Relaxed crystal structures

SnMoSe5 (P3m1), relaxed in r2SCAN+rVV10:
{"group": "P3m1", "cell": {"a": 3.629, "c": 14.429}, "sites": [["Sn", "1a", 0, 0, 0], ["Mo", "1b", "1/3", "2/3", 0.4334], ["Se", "1a", 0, 0, 0.3281], ["Se", "1a", 0, 0, 0.5392], ["Se", "1a", 0, 0, 0.6942], ["Se", "1b", "1/3", "2/3", 0.8853], ["Se", "1c", "2/3", "1/3", 0.1138]]}

SnMoSe5 (P1), relaxed in r2SCAN+rVV10:
{"group": "P1", "cell": {"a": 6.641, "b": 6.64, "c": 19.628, "alpha": 82.52, "beta": 96.6, "gamma": 120.33}, "sites": [["Mo", "1a", 0, 0, 0], ["Mo", "1a", 0.5004, 0.0016, -0.0001], ["Mo", "1a", 0.002, 0.5004, 0], ["Mo", "1a", 0.5006, 0.5007, -0.0003], ["Se", "1a", 0.1842, 0.3083, 0.0849], ["Se", "1a", 0.6854, 0.3116, 0.0848], ["Se", "1a", 0.1839, 0.8097, 0.0855], ["Se", "1a", 0.6819, 0.8099, 0.0849], ["Se", "1a", 0.1506, 0.3578, 0.9143], ["Se", "1a", 0.6521, 0.3599, 0.9147], ["Se", "1a", 0.1496, 0.8578, 0.9154], ["Se", "1a", 0.6502, 0.8589, 0.9149], ["Sn", "1a", -0.0943, 0.0695, 0.3438], ["Sn", "1a", 0.2402, 0.7351, 0.3455], ["Sn", "1a", 0.5726, 0.4019, 0.3433], ["Se", "1a", 0.2574, 0.0478, 0.4254], ["Se", "1a", -0.0836, 0.3755, 0.4251], ["Se", "1a", 0.5921, 0.7132, 0.4258], ["Se", "1a", 0.5537, 0.0879, 0.2627], ["Se", "1a", -0.1059, 0.7604, 0.2633], ["Se", "1a", 0.2234, 0.429, 0.2632], ["Sn", "1a", 0.119, -0.0265, 0.6539], ["Se", "1a", 0.4085, 0.052, 0.759], ["Se", "1a", 0.8044, 0.8553, 0.7395], ["Se", "1a", 0.7763, 0.2019, 0.7188], ["Se", "1a", 0.3045, 0.3293, 0.5657], ["Se", "1a", -0.0073, 0.6267, 0.5848], ["Se", "1a", 0.3464, 0.6212, 0.6293]]}

SnMoSe5 (P1), relaxed in r2SCAN+rVV10:
{"group": "P1", "cell": {"a": 6.61, "b": 6.599, "c": 36.769, "alpha": 89.94, "beta": 91.17, "gamma": 120}, "sites": [["Mo", "1a", 0, 0, 0], ["Mo", "1a", 0.4997, 0.0007, 0.0001], ["Mo", "1a", -0.0006, 0.5001, 0.0001], ["Mo", "1a", 0.5008, 0.5012, 0.0004], ["Se", "1a", 0.1731, 0.3365, 0.0453], ["Se", "1a", 0.6735, 0.3368, 0.0454], ["Se", "1a", 0.173, 0.8366, 0.0452], ["Se", "1a", 0.6741, 0.8381, 0.0453], ["Se", "1a", 0.1621, 0.3315, 0.9554], ["Se", "1a", 0.6588, 0.3311, 0.9551], ["Se", "1a", 0.1601, 0.83, 0.9548], ["Se", "1a", 0.6594, 0.8309, 0.955], ["Mo", "1a", 0.1936, 0.3454, 0.1784], ["Mo", "1a", 0.6929, 0.3457, 0.1784], ["Mo", "1a", 0.1918, 0.8449, 0.1784], ["Mo", "1a", 0.6931, 0.8467, 0.1784], ["Se", "1a", 0.0194, 0.0092, 0.1333], ["Se", "1a", 0.5186, 0.009, 0.1333], ["Se", "1a", 0.0195, 0.5085, 0.1333], ["Se", "1a", 0.5201, 0.5099, 0.1333], ["Se", "1a", 0.0327, 0.0153, 0.2237], ["Se", "1a", 0.5311, 0.0152, 0.2234], ["Se", "1a", 0.0328, 0.5137, 0.2235], ["Se", "1a", 0.5343, 0.5169, 0.2235], ["Sn", "1a", 0.0515, 0.0271, 0.3613], ["Sn", "1a", 0.3847, 0.6936, 0.3605], ["Sn", "1a", 0.7181, 0.3604, 0.3605], ["Se", "1a", 0.3933, 0.03, 0.4038], ["Se", "1a", 0.0577, 0.3655, 0.4038], ["Se", "1a", 0.7223, 0.6944, 0.4038], ["Se", "1a", 0.7146, 0.0241, 0.3178], ["Se", "1a", 0.0452, 0.6935, 0.3178], ["Se", "1a", 0.3757, 0.3547, 0.3178], ["Se", "1a", 0.0759, 0.0385, 0.5295], ["Sn", "1a", 0.4092, 0.7051, 0.5295], ["Sn", "1a", 0.7427, 0.3719, 0.5295], ["Se", "1a", 0.4109, 0.0413, 0.5722], ["Se", "1a", 0.0822, 0.3702, 0.5722], ["Se", "1a", 0.7533, 0.7129, 0.5722], ["Se", "1a", 0.7412, 0.0356, 0.4868], ["Se", "1a", 0.0696, 0.707, 0.4867], ["Se", "1a", 0.3984, 0.3641, 0.4868], ["Sn", "1a", 0.1009, 0.051, 0.6984], ["Sn", "1a", 0.4336, 0.7164, 0.6979], ["Sn", "1a", 0.7689, 0.3857, 0.6987], ["Se", "1a", 0.4394, 0.0523, 0.7413], ["Se", "1a", 0.1095, 0.3888, 0.7415], ["Se", "1a", 0.772, 0.7223, 0.7414], ["Se", "1a", 0.7617, 0.0495, 0.6554], ["Se", "1a", 0.0936, 0.714, 0.6553], ["Se", "1a", 0.4288, 0.38, 0.6553], ["Se", "1a", 0.9198, 0.9785, 0.8686], ["Se", "1a", 0.184, 0.0171, 0.8225], ["Se", "1a", 0.4674, 0.416, 0.8357], ["Se", "1a", 0.8069, 0.4211, 0.8184], ["Se", "1a", 0.9793, 0.3586, 0.8708]]}

Sn2Se7 (P-31m), no spin, relaxed in r2SCAN+rVV10:
{"group": "P-31m", "cell": {"a": 6.546, "c": 6.231}, "sites": [["Se", "1a", 0, 0, 0], ["Sn", "2c", "1/3", "2/3", 0], ["Se", "6k", 0.3284, 0, 0.2541]]}

SnMoSe5 (P3), relaxed in r2SCAN+rVV10:
{"group": "P3", "cell": {"a": 9.721, "c": 6.153}, "sites": [["Se", "1a", 0, 0, 0], ["Mo", "3d", 0.185, 0.4814, -0.0045], ["Sn", "3d", 0.8398, 0.5811, 0.0374], ["Se", "1b", "1/3", "2/3", 0.2946], ["Se", "3d", 0.4712, 0.0637, 0.2646], ["Se", "3d", 0.1799, 0.2546, 0.2517], ["Se", "1c", "2/3", "1/3", 0.7664], ["Se", "3d", 0.5237, 0.9034, 0.7485], ["Se", "3d", 0.7833, 0.7601, 0.7664]]}

SnMoSe5 (C2), relaxed in r2SCAN+rVV10:
{"group": "C2", "cell": {"a": 6.708, "b": 11.736, "c": 18.302, "beta": 92.1}, "sites": [["Sn", "4c", 0.0605, 0, 0.6214], ["Sn", "4c", 0.1871, 0.285, 0.3075], ["Mo", "2a", 0, 0.4088, 0], ["Mo", "2a", 0, 0.9089, 0], ["Mo", "4c", 0.2497, 0.658, 0.0011], ["Se", "4c", 0.0076, 0.5748, 0.0899], ["Se", "4c", 0.0112, 0.0755, 0.0894], ["Se", "4c", 0.1382, 0.949, 0.7549], ["Se", "4c", 0.1503, 0.5904, 0.7149], ["Se", "4c", 0.1855, 0.5208, 0.5943], ["Se", "4c", 0.1866, 0.2595, 0.7202], ["Se", "4c", 0.2217, 0.1941, 0.599], ["Se", "4c", 0.236, 0.837, 0.5583], ["Se", "4c", 0.241, 0.3255, 0.91], ["Se", "4c", 0.2419, 0.8233, 0.9117]]}

SnMoSe5 (P1), relaxed in r2SCAN+rVV10:
{"group": "P1", "cell": {"a": 6.612, "b": 6.61, "c": 38.53, "alpha": 92.71, "beta": 86.81, "gamma": 120.07}, "sites": [["Mo", "1a", 0, 0, 0], ["Mo", "1a", 0.5014, -0.0002, -0.0002], ["Mo", "1a", 0.0013, 0.4995, -0.0002], ["Mo", "1a", 0.5014, 0.4997, -0.0003], ["Se", "1a", 0.1576, 0.3403, 0.0429], ["Se", "1a", 0.6573, 0.3398, 0.0428], ["Se", "1a", 0.1569, 0.8396, 0.0429], ["Se", "1a", 0.656, 0.839, 0.0429], ["Se", "1a", 0.1783, 0.3255, 0.9567], ["Se", "1a", 0.6792, 0.3263, 0.9566], ["Se", "1a", 0.1775, 0.8281, 0.9571], ["Se", "1a", 0.6785, 0.8267, 0.9565], ["Mo", "1a", 0.1253, 0.3589, 0.17], ["Mo", "1a", 0.6244, 0.3587, 0.17], ["Mo", "1a", 0.1255, 0.8581, 0.17], ["Mo", "1a", 0.626, 0.8598, 0.17], ["Se", "1a", -0.03, 0.0188, 0.1269], ["Se", "1a", 0.4694, 0.019, 0.1269], ["Se", "1a", -0.0314, 0.5183, 0.1269], ["Se", "1a", 0.4695, 0.5197, 0.1269], ["Se", "1a", -0.0504, 0.032, 0.213], ["Se", "1a", 0.448, 0.0321, 0.2133], ["Se", "1a", -0.0535, 0.5305, 0.213], ["Se", "1a", 0.4479, 0.5336, 0.213], ["Sn", "1a", 0.089, 0.0569, 0.3444], ["Sn", "1a", 0.4218, 0.7241, 0.3444], ["Sn", "1a", 0.7547, 0.39, 0.3444], ["Se", "1a", 0.4112, 0.063, 0.3856], ["Se", "1a", 0.0785, 0.3965, 0.3853], ["Se", "1a", 0.745, 0.7301, 0.3854], ["Se", "1a", 0.7643, 0.0509, 0.3033], ["Se", "1a", 0.0995, 0.7184, 0.3033], ["Se", "1a", 0.4326, 0.3833, 0.3033], ["Sn", "1a", 0.0473, 0.0812, 0.506], ["Sn", "1a", 0.3832, 0.7489, 0.5062], ["Sn", "1a", 0.7149, 0.415, 0.507], ["Se", "1a", 0.3685, 0.085, 0.5476], ["Se", "1a", 0.0407, 0.4199, 0.5474], ["Se", "1a", 0.7049, 0.758, 0.5476], ["Se", "1a", 0.725, 0.0779, 0.4652], ["Se", "1a", 0.0571, 0.7401, 0.4655], ["Se", "1a", 0.3943, 0.4093, 0.4654], ["Sn", "1a", 0.052, 0.0214, 0.7511], ["Sn", "1a", 0.5543, 0.0202, 0.7512], ["Se", "1a", 0.4751, 0.3572, 0.7463], ["Se", "1a", 0.1334, 0.6836, 0.755], ["Se", "1a", 0.815, 0.0768, 0.8014], ["Se", "1a", 0.7948, -0.0279, 0.701], ["Se", "1a", 0.3534, 0.4638, 0.8321], ["Se", "1a", 0.6226, 0.436, 0.8629], ["Se", "1a", 1.0128, 0.7907, 0.8561], ["Se", "1a", 0.2193, 0.6408, 0.8792], ["Se", "1a", 0.3416, 0.3202, 0.6472], ["Se", "1a", 0.6804, 0.3876, 0.619], ["Se", "1a", 0.9755, 0.5941, 0.6644], ["Se", "1a", 0.3238, 0.679, 0.6381]]}

SnMoSe5 (Pca21), relaxed in r2SCAN+rVV10:
{"group": "Pca2_1", "cell": {"a": 6.689, "b": 17.733, "c": 11.641}, "sites": [["Sn", "4a", 0.0583, 0.0602, 0], ["Sn", "4a", 0.096, 0.8448, 0.0835], ["Mo", "4a", 0.0007, 0.5004, 0.4016], ["Mo", "4a", 0.248, 0.4999, 0.6519], ["Se", "4a", 0.0016, 0.407, 0.0684], ["Se", "4a", 0.0027, 0.592, 0.0688], ["Se", "4a", 0.0333, 0.7751, 0.2899], ["Se", "4a", 0.0427, 0.8151, 0.6133], ["Se", "4a", 0.1137, 0.2476, 0.4632], ["Se", "4a", 0.1151, 0.0407, 0.6496], ["Se", "4a", 0.1979, 0.9355, 0.8912], ["Se", "4a", 0.2493, 0.1543, 0.3386], ["Se", "4a", 0.2476, 0.5929, 0.8183], ["Se", "4a", 0.2496, 0.4077, 0.8178]]}
